Relaxed structures from a DFT study of H on O's site in a stack of amorphous SiO2 between Mo(110) electrodes with 1.8 more O per nm²

They can include metastable forms and reference structures, such as a clean host or a free molecule. Learned potentials proposed many of the starting structures, and made any amorphous part.

A periodic cell (HMo80O87Si42, net moment 1 μB), relaxed in r2SCAN:
210
Lattice="10.3305 0 0 -0.961 10.8722 0 0.6395 -0.0669 28.3016" pbc="T T T"
Mo 0.266 2.455 0.019
Mo 5.133 6.451 0.038
Mo -0.436 10.684 0.029
Mo 8.173 0.468 0.123
Mo 2.965 1.733 0.109
Mo 8.016 3.131 0.055
Mo 5.353 3.792 0.053
Mo 2.8 4.299 0.051
Mo 7.771 5.902 0.085
Mo 2.462 7.211 0.06
Mo -0.053 7.81 0.099
Mo 7.361 8.585 0.061
Mo 2.129 9.896 0.18
Mo 4.405 0.009 2.179
Mo 9.394 1.397 2.213
Mo 6.755 2.115 2.233
Mo 4.163 2.744 2.245
Mo 1.469 3.44 2.223
Mo 9.16 4.124 2.229
Mo 6.532 4.802 2.228
Mo 3.893 5.478 2.188
Mo 8.922 6.824 2.203
Mo 6.248 7.527 2.193
Mo 3.649 8.181 2.229
Mo 0.998 8.885 2.244
Mo 8.699 9.544 2.186
Mo 6.036 10.269 2.201
Mo 1.691 0.739 2.276
Mo 1.234 6.142 2.256
Mo 8.208 0.399 4.444
Mo 7.983 3.103 4.449
Mo 7.724 5.827 4.447
Mo 5.071 6.505 4.445
Mo 7.481 8.55 4.432
Mo 4.845 9.22 4.439
Mo 5.576 1.07 4.457
Mo 2.922 1.731 4.455
Mo 0.263 2.451 4.482
Mo 5.324 3.789 4.467
Mo 2.687 4.454 4.454
Mo 0.037 5.159 4.477
Mo 2.45 7.177 4.451
Mo -0.203 7.868 4.454
Mo 2.206 9.902 4.462
Mo -0.455 10.602 4.462
Mo 4.385 0.049 6.631
Mo 6.291 7.542 6.63
Mo 1.016 8.894 6.646
Mo 1.693 0.758 6.709
Mo 9.396 1.425 6.74
Mo 6.749 2.092 6.713
Mo 4.099 2.772 6.715
Mo 1.465 3.452 6.694
Mo 9.146 4.146 6.721
Mo 6.515 4.785 6.662
Mo 3.852 5.501 6.684
Mo 1.231 6.16 6.724
Mo 8.905 6.875 6.679
Mo 3.644 8.186 6.69
Mo 8.692 9.586 6.705
Mo 6.054 10.229 6.674
Mo 5.603 1.023 8.785
Mo 2.976 1.66 8.79
Mo -0.022 5.121 8.832
Mo 7.71 5.944 8.796
Mo 5.154 6.489 8.753
Mo 4.849 9.298 8.787
Mo 2.203 9.925 8.766
Mo 8.255 0.49 8.866
Mo 0.188 2.569 8.95
Mo 7.852 3.11 8.926
Mo 2.495 7.301 8.949
Mo -0.236 7.915 8.851
Mo -0.397 10.429 8.912
Mo 5.234 3.946 8.956
Mo 2.605 4.375 8.971
Mo 7.372 8.6 8.961
O 1.867 2.741 10.053
O 9.347 6.339 10.323
O 9.845 0.732 10.396
O 4.119 6.998 10.526
O 6.422 3.218 10.601
Si 1.173 8.83 10.819
Si 4.25 5.387 10.914
O 7.04 8.531 10.89
O 2.662 5.072 11.33
Si 9.774 6.616 11.902
O 0.637 7.717 11.912
O 1.728 9.971 11.863
Si 9.771 0.666 12.04
Si 6.499 3.984 12.043
O 8.081 4.504 12.23
O 5.254 5.018 12.185
Si 7.573 8.656 12.396
O 8.859 1.896 12.541
O 0.221 5.272 12.452
O 8.347 10.083 12.537
O 0.868 0.922 12.692
Si 1.771 4.815 12.66
O 8.541 7.352 12.691
O 4.025 10.007 13.029
O 1.937 3.263 13.057
Si 8.354 3.232 13.289
Si 2.433 10.227 13.279
O 6.71 3.006 13.363
O 6.365 8.742 13.485
Si 1.757 1.791 13.696
O 3.095 0.88 13.817
O 2.424 5.693 13.836
Si 5.114 9.525 14.132
O 1.954 9.167 14.428
O 9.264 3.589 14.569
O 6.497 0.027 14.888
O 1.027 2.06 15.135
O 4.363 8.543 15.181
O 5.197 2.446 15.434
Si 2.392 5.479 15.436
Si 2.807 8.495 15.644
Si 0.118 3.308 15.679
O 1.058 4.626 15.85
Si 6.183 1.232 15.895
O 3.729 4.671 15.853
O 2.357 6.983 16.031
O 7.611 1.875 16.272
Si 4.843 3.673 16.434
O 6.258 4.408 16.843
O 2.606 9.396 16.964
O 9.775 2.922 17.116
H 9.417 0.45 17.248
O 5.526 0.691 17.281
O 5.289 6.757 17.287
Si 8.707 1.717 17.445
O 4.238 3 17.784
Si 6.445 5.684 17.821
O 0.206 10.088 17.807
O 8.008 6.11 18.023
Si 1.782 10.069 18.163
Si 4.594 1.524 18.333
O 3.232 0.698 18.502
Si 4.486 6.622 18.731
O 2.955 6.073 18.84
O 8.009 1.671 18.934
Si 9.329 9.968 18.908
O 8.983 8.385 19.031
O 0.246 6.306 19.1
Si 9.013 6.782 19.152
O 5.637 5.55 19.274
O 4.612 8.075 19.381
O 2.011 9.205 19.495
O 5.448 1.67 19.698
Si 1.676 6.082 19.877
Si 6.925 1.091 20.024
O 5.84 10.34 20.026
O -0.401 10.665 20.271
O 8.365 6.428 20.587
Si 5.177 8.976 20.585
O 1.548 4.684 20.686
O 2.035 7.189 21.011
Si 2.296 8.789 21.02
O 6.369 8.176 21.326
O 7.317 1.546 21.52
O 3.817 9.204 21.474
Si 7.324 6.915 21.708
Si -0.132 10.372 21.841
O 1.199 9.462 21.995
O 6.403 5.686 22.146
Si 1.353 4.167 22.2
O 10.373 3.204 22.321
O 8.813 9.67 22.319
O 1.101 0.814 22.739
O 2.597 3.202 22.654
O 8.143 7.317 23.047
Si 7.492 1.46 23.113
O 1.276 5.418 23.24
Si 10.43 1.93 23.345
O 4.923 4.093 23.327
O 9.028 1.137 23.482
Si 5.776 5.421 23.595
Si 8.33 8.812 23.595
O 6.503 0.396 23.831
O 7.274 2.909 23.763
Si 3.6 3.409 23.9
O 4.86 6.634 24.103
O 6.999 9.24 24.406
O 9.605 8.869 24.594
O 4.31 9.058 24.69
O 4.03 2.132 24.796
O 0.523 2.515 24.797
O 6.897 5.198 24.766
Si 1.779 5.555 24.797
Si 5.627 10.011 24.861
O 2.949 4.449 24.952
O 2.446 7.046 25.014
Si 4.018 7.525 25.147
Si 7.276 3.682 25.163
O 0.481 5.052 25.692
O 8.674 3.525 25.974
O 6.092 3.096 26.127
Si 10.384 3.442 26.087
Si 9.721 8.917 26.168
Si 4.568 2.326 26.351
O 5.678 10.423 26.435
O 4.575 7.412 26.71
O 0.871 9.221 26.763
O 9.225 7.52 26.899
O 8.801 10.059 26.923
O 2.484 5.56 27.236
Mo 5.517 9.103 28.131
Mo 6.177 0.864 28.24
Mo 0.784 5.093 28.285

A periodic cell (HMo80O87Si42, net moment 1 μB), relaxed in HSE06:
210
Lattice="10.3305 0 0 -0.961 10.8722 0 0.6395 -0.0669 28.3016" pbc="T T T"
Mo 0.248 2.45 0.048
Mo 0.145 5.151 0.003
Mo 2.974 1.755 0.143
Mo 8.021 3.121 0.085
Mo 5.347 3.783 0.098
Mo 2.78 4.308 0.108
Mo 7.77 5.897 0.122
Mo 5.123 6.455 0.083
Mo 2.451 7.193 0.094
Mo -0.057 7.813 0.12
Mo 7.363 8.576 0.088
Mo -0.435 10.659 0.058
Mo 8.176 0.448 0.162
Mo 2.12 9.888 0.229
Mo 9.39 1.387 2.212
Mo 6.75 2.104 2.241
Mo 1.463 3.434 2.229
Mo 9.157 4.11 2.237
Mo 6.534 4.792 2.235
Mo 3.892 5.473 2.196
Mo 8.92 6.81 2.206
Mo 6.246 7.515 2.2
Mo 3.643 8.169 2.24
Mo 0.993 8.876 2.244
Mo 8.695 9.536 2.195
Mo 6.041 10.261 2.218
Mo 3.444 10.865 2.175
Mo 1.68 0.732 2.28
Mo 4.166 2.737 2.259
Mo 1.231 6.133 2.26
Mo 8.207 0.387 4.431
Mo 2.922 1.72 4.437
Mo 7.99 3.093 4.439
Mo 5.325 3.782 4.45
Mo 2.686 4.447 4.442
Mo 7.726 5.814 4.438
Mo 5.071 6.499 4.443
Mo 2.45 7.169 4.437
Mo -0.203 7.856 4.444
Mo 7.484 8.539 4.429
Mo 4.844 9.21 4.424
Mo -0.456 10.595 4.446
Mo 5.582 1.061 4.451
Mo 0.259 2.446 4.473
Mo 0.036 5.155 4.467
Mo 2.204 9.895 4.455
Mo 4.387 0.041 6.599
Mo 6.525 4.772 6.645
Mo 3.854 5.489 6.643
Mo 6.285 7.525 6.589
Mo 1.015 8.887 6.613
Mo 1.692 0.751 6.675
Mo 9.403 1.42 6.71
Mo 6.74 2.082 6.679
Mo 4.094 2.76 6.681
Mo 1.47 3.444 6.664
Mo 9.144 4.139 6.701
Mo 1.234 6.149 6.699
Mo 8.905 6.87 6.662
Mo 3.646 8.18 6.665
Mo 8.689 9.574 6.685
Mo 6.064 10.209 6.663
Mo 5.578 0.992 8.702
Mo 2.967 1.653 8.73
Mo 7.712 5.983 8.734
Mo 5.144 6.47 8.7
Mo 4.841 9.274 8.719
Mo 2.179 9.902 8.698
Mo 8.248 0.538 8.812
Mo -0.021 5.12 8.784
Mo -0.227 7.925 8.802
Mo 0.203 2.585 8.88
Mo 7.868 3.032 8.9
Mo 5.233 3.951 8.909
Mo 2.638 4.358 8.92
Mo 2.512 7.294 8.884
Mo 7.375 8.542 8.946
Mo -0.385 10.415 8.865
O 1.869 2.75 9.975
O 9.829 0.698 10.337
O 9.362 6.339 10.26
O 6.5 3.312 10.531
O 4.111 6.973 10.462
O 7.08 8.596 10.849
Si 1.234 8.857 10.78
Si 4.27 5.369 10.865
O 2.688 5.031 11.277
Si 9.796 6.633 11.835
O 0.646 7.74 11.832
O 1.84 9.936 11.853
Si 9.791 0.671 11.982
Si 6.541 4.016 12.001
O 5.281 5.03 12.138
O 8.108 4.535 12.256
O 0.247 5.293 12.383
Si 7.6 8.681 12.366
O 8.924 1.932 12.486
O 8.352 10.112 12.526
O 0.909 0.899 12.598
Si 1.781 4.798 12.599
O 8.567 7.373 12.626
O 1.915 3.248 13.01
O 4.1 10.083 13.093
O 6.728 2.982 13.278
Si 8.368 3.226 13.267
Si 2.495 10.231 13.28
O 6.4 8.74 13.461
Si 1.757 1.769 13.637
O 3.099 0.876 13.794
O 2.436 5.666 13.778
Si 5.186 9.537 14.164
O 2.017 9.15 14.409
O 9.23 3.534 14.597
O 6.635 -0.009 14.968
O 1.015 2.011 15.069
O 4.415 8.535 15.179
O 5.345 2.405 15.448
Si 2.407 5.428 15.372
Si 2.855 8.456 15.618
Si 0.13 3.245 15.661
O 1.075 4.573 15.784
O 3.735 4.587 15.755
Si 6.296 1.186 15.979
O 2.407 6.933 15.972
Si 4.868 3.643 16.378
O 7.715 1.788 16.451
O 6.229 4.467 16.788
O 2.62 9.339 16.945
O 9.875 2.857 17.138
O 5.54 0.656 17.31
O 5.217 6.776 17.33
Si 8.35 2.576 17.725
O 4.26 2.983 17.729
O 0.224 10.102 17.733
Si 6.385 5.702 17.825
O 7.941 6.145 18.031
Si 1.789 10.061 18.106
H 8.16 10.659 18.164
Si 4.587 1.515 18.311
O 3.22 0.696 18.436
Si 4.435 6.62 18.778
Si 9.304 9.99 18.757
O 2.893 6.108 18.892
O 8.925 8.428 18.917
O 8.019 1.68 19.088
O 0.173 6.338 19.131
Si 8.946 6.842 19.139
O 5.576 5.516 19.267
O 4.601 8.053 19.46
O 1.992 9.228 19.457
O 5.397 1.686 19.696
Si 1.603 6.132 19.913
Si 6.857 1.112 20.097
O 5.783 10.362 20.082
O 9.733 10.664 20.183
O 8.288 6.558 20.581
Si 5.117 9.003 20.644
O 1.497 4.75 20.747
O 1.934 7.26 21.029
Si 2.224 8.852 20.999
O 6.294 8.234 21.434
O 3.734 9.252 21.485
O 7.159 1.567 21.609
Si 7.281 6.984 21.752
Si -0.245 10.442 21.75
O 1.11 9.574 21.906
O 6.392 5.732 22.187
Si 1.322 4.235 22.263
O 8.764 9.719 22.346
O 10.316 3.311 22.379
O 0.998 0.91 22.604
O 2.558 3.25 22.696
O 8.133 7.364 23.072
Si 7.42 1.486 23.184
Si 10.367 1.988 23.331
O 4.898 4.134 23.341
O 1.277 5.47 23.318
O 8.973 1.189 23.472
Si 5.767 5.444 23.632
Si 8.315 8.857 23.626
O 7.215 2.924 23.847
O 6.47 0.414 23.932
Si 3.585 3.436 23.925
O 4.855 6.646 24.171
O 6.991 9.271 24.453
O 9.582 8.905 24.632
O 4.029 2.159 24.811
O 0.474 2.507 24.807
O 6.891 5.222 24.799
O 4.307 9.063 24.762
Si 1.781 5.563 24.878
Si 5.619 10.018 24.933
O 2.949 4.456 25
O 2.45 7.053 25.097
Si 7.245 3.714 25.232
Si 4.018 7.532 25.215
O 0.478 5.035 25.754
O 8.649 3.534 26.028
Si 10.365 3.419 26.119
O 6.04 3.165 26.188
Si 9.708 8.908 26.204
Si 4.543 2.329 26.377
O 5.682 10.412 26.509
O 4.579 7.428 26.781
O 0.857 9.206 26.796
O 9.218 7.511 26.935
O 8.801 10.04 26.99
O 2.475 5.548 27.273
Mo 5.542 9.09 28.172
Mo 6.158 0.85 28.292

A periodic cell (HMo80O87Si42), relaxed in HSE06:
210
Lattice="10.3305 0 0 -0.961 10.8722 0 0.6395 -0.0669 28.3016" pbc="T T T"
Mo 5.51 0.941 -0.001
Mo 0.14 5.175 0.012
Mo -0.438 10.663 0.04
Mo 2.957 1.777 0.136
Mo 0.248 2.455 0.052
Mo 8.012 3.141 0.091
Mo 5.351 3.804 0.092
Mo 2.773 4.326 0.093
Mo 7.772 5.914 0.115
Mo 5.115 6.475 0.081
Mo 2.433 7.207 0.076
Mo -0.057 7.844 0.114
Mo 7.349 8.599 0.082
Mo 8.171 0.456 0.155
Mo 2.126 9.914 0.237
Mo 4.398 0.013 2.177
Mo 9.392 1.398 2.205
Mo 6.751 2.12 2.236
Mo 1.46 3.45 2.225
Mo 9.15 4.128 2.234
Mo 6.527 4.809 2.232
Mo 3.885 5.489 2.185
Mo 1.226 6.149 2.25
Mo 8.913 6.829 2.204
Mo 6.242 7.526 2.198
Mo 3.64 8.186 2.228
Mo 0.988 8.891 2.239
Mo 8.691 9.555 2.19
Mo 6.039 10.276 2.217
Mo 1.679 0.746 2.276
Mo 4.161 2.756 2.256
Mo 8.205 0.399 4.429
Mo 5.578 1.075 4.447
Mo 2.918 1.735 4.434
Mo 7.987 3.106 4.433
Mo 5.321 3.796 4.442
Mo 2.682 4.462 4.436
Mo 7.721 5.829 4.435
Mo 5.066 6.514 4.436
Mo 2.447 7.182 4.433
Mo -0.206 7.87 4.438
Mo 7.481 8.555 4.424
Mo 4.841 9.224 4.419
Mo -0.457 10.607 4.443
Mo 0.257 2.459 4.467
Mo 0.033 5.168 4.461
Mo 2.203 9.907 4.45
Mo 4.386 0.055 6.594
Mo 6.522 4.786 6.64
Mo 3.855 5.499 6.641
Mo 6.283 7.539 6.586
Mo 1.011 8.897 6.61
Mo 1.693 0.762 6.671
Mo 9.403 1.43 6.708
Mo 6.738 2.094 6.671
Mo 4.093 2.771 6.675
Mo 1.469 3.457 6.66
Mo 9.142 4.15 6.691
Mo 1.231 6.162 6.689
Mo 8.902 6.881 6.651
Mo 3.645 8.19 6.661
Mo 8.685 9.585 6.68
Mo 6.061 10.224 6.655
Mo 5.573 1.01 8.693
Mo 2.968 1.664 8.729
Mo 7.707 5.99 8.726
Mo 5.143 6.482 8.698
Mo 4.841 9.28 8.714
Mo 2.18 9.909 8.697
Mo 8.247 0.547 8.809
Mo -0.025 5.127 8.774
Mo -0.235 7.936 8.794
Mo 0.2 2.607 8.873
Mo 7.868 3.045 8.887
Mo 5.238 3.954 8.912
Mo 2.635 4.372 8.902
Mo 2.516 7.301 8.88
Mo 7.376 8.558 8.913
Mo -0.383 10.418 8.877
O 1.867 2.764 9.972
O 9.368 6.33 10.265
O 9.815 0.691 10.36
O 6.509 3.3 10.549
O 4.112 6.971 10.469
O 7.1 8.608 10.842
Si 1.226 8.87 10.763
Si 4.286 5.366 10.858
O 2.711 5.033 11.312
Si 9.821 6.629 11.823
O 0.688 7.713 11.82
O 1.77 9.922 11.915
Si 9.792 0.663 11.991
Si 6.548 4.019 12.001
O 5.295 5.037 12.149
O 8.122 4.53 12.264
Si 7.631 8.673 12.342
O 0.258 5.287 12.41
O 8.925 1.911 12.54
O 0.914 0.915 12.602
Si 1.794 4.802 12.608
O 8.599 7.374 12.629
O 8.37 10.107 12.565
O 1.939 3.259 13.058
O 4.067 10.022 13.085
O 6.734 2.999 13.305
Si 8.374 3.23 13.272
Si 2.469 10.217 13.3
O 6.415 8.713 13.441
Si 1.764 1.768 13.638
O 3.099 0.863 13.835
O 2.434 5.659 13.82
Si 5.186 9.485 14.114
O 2.024 9.173 14.503
O 9.241 3.548 14.61
O 5.628 10.817 14.941
O 1.02 2 15.081
O 4.446 8.467 15.153
Si 2.405 5.397 15.397
O 5.337 2.388 15.455
Si 2.904 8.395 15.607
Si 0.131 3.237 15.658
O 1.078 4.558 15.847
O 3.74 4.571 15.813
Si 6.302 1.163 15.924
O 2.417 6.905 16.017
O 7.726 1.751 16.37
Si 4.852 3.595 16.413
O 6.209 4.375 16.922
O 2.746 9.242 17.02
O 9.882 2.797 17.132
O 5.602 0.643 17.304
O 5.19 6.735 17.296
H 9.49 0.3 17.424
Si 8.832 1.603 17.529
O 4.186 2.879 17.723
O 0.35 10.315 17.707
Si 6.355 5.687 17.843
O 7.915 6.154 18.02
Si 1.932 10.099 18.042
Si 4.741 1.515 18.362
O 3.511 0.519 18.719
Si 4.383 6.62 18.733
O 9.152 8.407 18.788
O 2.863 6.043 18.859
O 8.154 1.606 19.028
Si 8.945 6.808 19.11
Si -0.239 9.652 19.06
O 0.138 6.225 19.157
O 5.555 5.596 19.302
O 4.431 8.107 19.339
O 1.45 9.19 19.443
O 5.608 1.842 19.669
Si 1.592 6.013 19.898
O 5.717 10.378 19.978
Si 6.998 1.109 20.07
O 9.729 10.622 20.267
O 8.218 6.729 20.529
Si 5.004 9.043 20.523
O 1.52 4.668 20.759
O 1.918 7.212 20.956
Si 2.078 8.795 21.019
O 3.563 9.363 21.272
O 6.113 8.235 21.354
O 7.352 1.474 21.582
Si 7.159 7.032 21.706
Si -0.322 10.421 21.89
O 0.982 9.451 21.967
O 6.328 5.738 22.105
Si 1.345 4.177 22.3
O 10.333 3.259 22.405
O 8.646 9.742 22.382
O 1.005 0.871 22.694
O 2.573 3.185 22.711
O 8.003 7.399 23.022
Si 7.459 1.452 23.193
O 4.886 4.129 23.297
O 1.314 5.442 23.303
Si 10.384 1.983 23.425
O 8.997 1.179 23.583
Si 5.753 5.441 23.586
Si 8.228 8.844 23.673
O 7.19 2.899 23.796
O 6.464 0.374 23.857
Si 3.609 3.408 23.94
O 4.858 6.651 24.13
O 6.93 9.251 24.506
O 9.533 8.861 24.612
O 6.926 5.22 24.691
O 4.26 9.057 24.703
O 4.074 2.142 24.814
O 0.539 2.515 24.855
Si 1.796 5.547 24.895
Si 5.551 10.025 24.937
O 2.968 4.443 24.991
O 2.451 7.045 25.048
Si 7.253 3.718 25.183
Si 4.015 7.525 25.198
O 0.466 5.038 25.714
O 8.661 3.526 25.948
O 6.038 3.231 26.143
Si 10.362 3.44 26.158
Si 9.679 8.901 26.201
Si 4.575 2.35 26.4
O 5.594 10.446 26.485
O 4.575 7.43 26.745
O 0.836 9.199 26.748
O 9.178 7.511 26.921
O 8.786 10.06 26.949
O 2.457 5.559 27.238
Mo 5.544 9.111 28.181

A periodic cell (HMo80O87Si42, net moment 1 μB), relaxed in HSE06:
210
Lattice="10.3305 0 0 -0.961 10.8722 0 0.6395 -0.0669 28.3016" pbc="T T T"
Mo 0.248 2.449 0.046
Mo 0.146 5.15 0.004
Mo 2.976 1.753 0.142
Mo 8.021 3.12 0.084
Mo 5.348 3.781 0.099
Mo 2.778 4.308 0.108
Mo 7.769 5.897 0.121
Mo 5.123 6.454 0.084
Mo 2.452 7.193 0.095
Mo -0.056 7.811 0.122
Mo 7.365 8.574 0.089
Mo -0.432 10.66 0.059
Mo 8.175 0.449 0.162
Mo 2.121 9.887 0.228
Mo 9.39 1.386 2.212
Mo 6.75 2.102 2.241
Mo 1.463 3.432 2.228
Mo 9.157 4.109 2.236
Mo 6.535 4.79 2.235
Mo 3.892 5.471 2.195
Mo 8.92 6.809 2.206
Mo 6.247 7.513 2.198
Mo 3.643 8.167 2.243
Mo 0.994 8.875 2.245
Mo 8.695 9.534 2.195
Mo 6.041 10.259 2.217
Mo 3.444 10.864 2.175
Mo 1.68 0.731 2.279
Mo 4.166 2.735 2.258
Mo 1.231 6.13 2.261
Mo 8.207 0.385 4.43
Mo 2.922 1.718 4.437
Mo 7.99 3.092 4.439
Mo 5.325 3.78 4.45
Mo 2.686 4.445 4.443
Mo 7.725 5.812 4.438
Mo 5.071 6.496 4.443
Mo 2.45 7.167 4.438
Mo -0.203 7.855 4.443
Mo 7.484 8.537 4.429
Mo 4.844 9.208 4.424
Mo -0.455 10.593 4.446
Mo 5.582 1.059 4.451
Mo 0.26 2.445 4.473
Mo 0.036 5.153 4.467
Mo 2.204 9.893 4.455
Mo 4.387 0.039 6.598
Mo 6.525 4.77 6.645
Mo 3.855 5.486 6.644
Mo 6.285 7.523 6.59
Mo 1.015 8.884 6.613
Mo 1.692 0.749 6.675
Mo 9.403 1.418 6.71
Mo 6.74 2.08 6.679
Mo 4.093 2.758 6.681
Mo 1.47 3.442 6.664
Mo 9.144 4.136 6.702
Mo 1.233 6.146 6.699
Mo 8.905 6.868 6.661
Mo 3.646 8.177 6.666
Mo 8.689 9.572 6.683
Mo 6.064 10.207 6.663
Mo 5.578 0.99 8.702
Mo 2.967 1.65 8.73
Mo 7.711 5.98 8.734
Mo 5.143 6.467 8.7
Mo 4.841 9.272 8.719
Mo 2.179 9.897 8.698
Mo 8.249 0.535 8.81
Mo -0.021 5.119 8.783
Mo -0.229 7.924 8.801
Mo 0.201 2.581 8.88
Mo 7.867 3.032 8.901
Mo 5.234 3.948 8.909
Mo 2.637 4.354 8.92
Mo 2.513 7.29 8.885
Mo 7.375 8.54 8.944
Mo -0.386 10.414 8.864
O 1.869 2.745 9.975
O 9.834 0.705 10.336
O 9.36 6.338 10.258
O 6.504 3.315 10.532
O 4.106 6.968 10.463
O 7.074 8.588 10.846
Si 1.235 8.862 10.781
Si 4.267 5.364 10.865
O 2.686 5.021 11.278
Si 9.796 6.634 11.831
O 0.651 7.737 11.826
O 1.836 9.938 11.859
Si 9.788 0.676 11.981
Si 6.539 4.017 12.003
O 5.276 5.026 12.139
O 8.103 4.546 12.263
O 0.243 5.292 12.379
Si 7.595 8.682 12.362
O 8.933 1.948 12.477
O 8.33 10.121 12.519
O 0.902 0.885 12.613
Si 1.776 4.793 12.598
O 8.571 7.381 12.623
O 1.9 3.243 13.01
O 4.096 10.082 13.096
O 6.731 2.98 13.276
Si 8.37 3.234 13.267
Si 2.491 10.231 13.286
O 6.394 8.731 13.456
Si 1.75 1.764 13.643
O 3.096 0.877 13.8
O 2.43 5.661 13.775
Si 5.184 9.53 14.162
O 2.016 9.15 14.415
O 9.229 3.536 14.6
O 6.637 -0.019 14.968
O 1.01 2.008 15.076
O 4.415 8.525 15.174
O 5.348 2.398 15.443
Si 2.407 5.422 15.369
Si 2.857 8.449 15.62
Si 0.127 3.245 15.666
O 3.738 4.581 15.744
O 1.077 4.569 15.789
Si 6.298 1.179 15.975
O 2.408 6.926 15.97
O 7.717 1.782 16.444
Si 4.88 3.645 16.365
O 6.238 4.481 16.758
O 2.631 9.324 16.953
O 9.867 2.861 17.143
O 5.545 0.654 17.31
O 5.219 6.782 17.334
Si 8.34 2.574 17.722
O 4.287 2.995 17.727
O 0.231 10.071 17.737
Si 6.386 5.7 17.814
O 7.941 6.141 18.03
Si 1.798 10.065 18.1
H 8.178 10.68 18.159
Si 4.584 1.518 18.3
O 3.202 0.718 18.384
Si 4.437 6.608 18.781
Si 9.306 9.989 18.756
O 2.892 6.106 18.89
O 8.897 8.433 18.915
O 8.001 1.681 19.085
O 0.172 6.356 19.122
Si 8.941 6.847 19.136
O 5.574 5.493 19.253
O 4.609 8.028 19.488
O 2.033 9.275 19.471
O 5.376 1.667 19.698
Si 1.6 6.143 19.907
Si 6.842 1.106 20.095
O 5.78 10.355 20.076
O 9.743 10.658 20.182
O 8.291 6.553 20.581
O 1.487 4.764 20.746
Si 5.126 8.997 20.655
O 1.929 7.277 21.016
Si 2.237 8.865 21.006
O 6.315 8.244 21.443
O 3.749 9.244 21.506
O 7.141 1.561 21.607
Si 7.291 6.985 21.756
Si -0.236 10.446 21.751
O 1.122 9.585 21.914
O 6.394 5.739 22.189
Si 1.317 4.246 22.261
O 8.774 9.721 22.348
O 10.312 3.322 22.377
O 0.999 0.921 22.596
O 2.554 3.26 22.691
O 8.147 7.363 23.074
Si 7.416 1.488 23.18
Si 10.365 1.995 23.325
O 4.896 4.137 23.337
O 1.274 5.48 23.317
O 8.971 1.194 23.459
Si 5.765 5.447 23.632
Si 8.321 8.858 23.626
O 7.214 2.926 23.844
O 6.472 0.418 23.939
Si 3.583 3.442 23.921
O 4.852 6.646 24.17
O 6.995 9.272 24.45
O 9.585 8.908 24.634
O 4.023 2.165 24.809
O 0.47 2.509 24.802
O 6.887 5.222 24.8
O 4.311 9.064 24.765
Si 1.779 5.568 24.876
Si 5.624 10.018 24.934
O 2.948 4.463 24.995
O 2.449 7.057 25.1
Si 7.244 3.713 25.231
Si 4.019 7.534 25.216
O 0.478 5.037 25.753
O 8.648 3.536 26.028
Si 10.365 3.42 26.117
O 6.04 3.16 26.186
Si 9.71 8.909 26.207
Si 4.541 2.331 26.374
O 5.69 10.409 26.511
O 4.579 7.428 26.781
O 0.859 9.206 26.798
O 9.221 7.511 26.935
O 8.803 10.039 26.993
O 2.476 5.55 27.274
Mo 5.539 9.09 28.174
Mo 6.16 0.848 28.291
